Relaxed structures: KIBr6

In KIBr6, every K atom was replaced by Na, Rb, Cs or Tl. Each began in the structure of KIBr6, and the atoms and the lattice relaxed within its symmetry.

KIBr6 (P-1), relaxed in PBEsol (VASP):
{"group": "P-1", "cell": {"a": 5.339, "b": 7.273, "c": 8.092, "alpha": 101.38, "beta": 91.42, "gamma": 109.55}, "sites": [["Br", "2i", 0.1119, 0.6869, 0.2417], ["Br", "2i", 0.1385, 0.9324, 0.9091], ["Br", "2i", 0.4565, 0.7526, 0.6804], ["I", "1g", 0, 0.5, 0.5], ["K", "1e", 0.5, 0.5, 0]]}

NaIBr6 (P-1), relaxed in PBEsol (VASP):
{"group": "P-1", "cell": {"a": 4.278, "b": 7.694, "c": 9.273, "alpha": 91.35, "beta": 94.43, "gamma": 99.54}, "sites": [["Br", "2i", 0.1128, 0.7941, 0.7959], ["Br", "2i", 0.4136, 0.592, 0.5882], ["Br", "2i", 0.4241, 0.2868, 0.8454], ["I", "1d", 0.5, 0, 0], ["Na", "1c", 0, 0.5, 0]]}

RbIBr6 (P-1), relaxed in PBEsol (VASP):
{"group": "P-1", "cell": {"a": 5.443, "b": 7.256, "c": 8.24, "alpha": 102.0, "beta": 90.93, "gamma": 110.2}, "sites": [["Br", "2i", 0.1081, 0.6956, 0.2523], ["Br", "2i", 0.1365, 0.9325, 0.9098], ["Br", "2i", 0.4484, 0.7586, 0.6787], ["I", "1g", 0, 0.5, 0.5], ["Rb", "1e", 0.5, 0.5, 0]]}

CsIBr6 (P-1), relaxed in PBEsol (VASP):
{"group": "P-1", "cell": {"a": 5.57, "b": 7.265, "c": 8.467, "alpha": 102.16, "beta": 90.92, "gamma": 110.55}, "sites": [["Br", "2i", 0.1066, 0.7047, 0.2654], ["Br", "2i", 0.1303, 0.9311, 0.9103], ["Br", "2i", 0.4326, 0.7651, 0.6796], ["Cs", "1e", 0.5, 0.5, 0], ["I", "1g", 0, 0.5, 0.5]]}

TlIBr6 (P-1), relaxed in PBEsol (VASP):
{"group": "P-1", "cell": {"a": 5.306, "b": 7.122, "c": 8.15, "alpha": 100.7, "beta": 92.44, "gamma": 109.35}, "sites": [["Br", "2i", 0.1194, 0.6869, 0.2414], ["Br", "2i", 0.1393, 0.9337, 0.91], ["Br", "2i", 0.4586, 0.7558, 0.6833], ["I", "1g", 0, 0.5, 0.5], ["Tl", "1e", 0.5, 0.5, 0]]}

TlIBr6 (P-1), held on the lattice of KIBr6, relaxed in r2SCAN (VASP):
{"group": "P-1", "cell": {"a": 5.429, "b": 7.365, "c": 8.226, "alpha": 101.82, "beta": 91.39, "gamma": 109.34}, "sites": [["Br", "2i", 0.1136, 0.6848, 0.2463], ["Br", "2i", 0.1363, 0.9361, 0.9107], ["Br", "2i", 0.4563, 0.7439, 0.6757], ["I", "1g", 0, 0.5, 0.5], ["Tl", "1e", 0.5, 0.5, 0]]}

TlIBr6 (P-1), held on the lattice of KIBr6, relaxed in PBEsol (VASP):
{"group": "P-1", "cell": {"a": 5.34, "b": 7.272, "c": 8.091, "alpha": 101.4, "beta": 91.42, "gamma": 109.54}, "sites": [["Br", "2i", 0.1158, 0.6878, 0.242], ["Br", "2i", 0.1388, 0.9322, 0.91], ["Br", "2i", 0.4567, 0.7497, 0.6824], ["I", "1g", 0, 0.5, 0.5], ["Tl", "1e", 0.5, 0.5, 0]]}
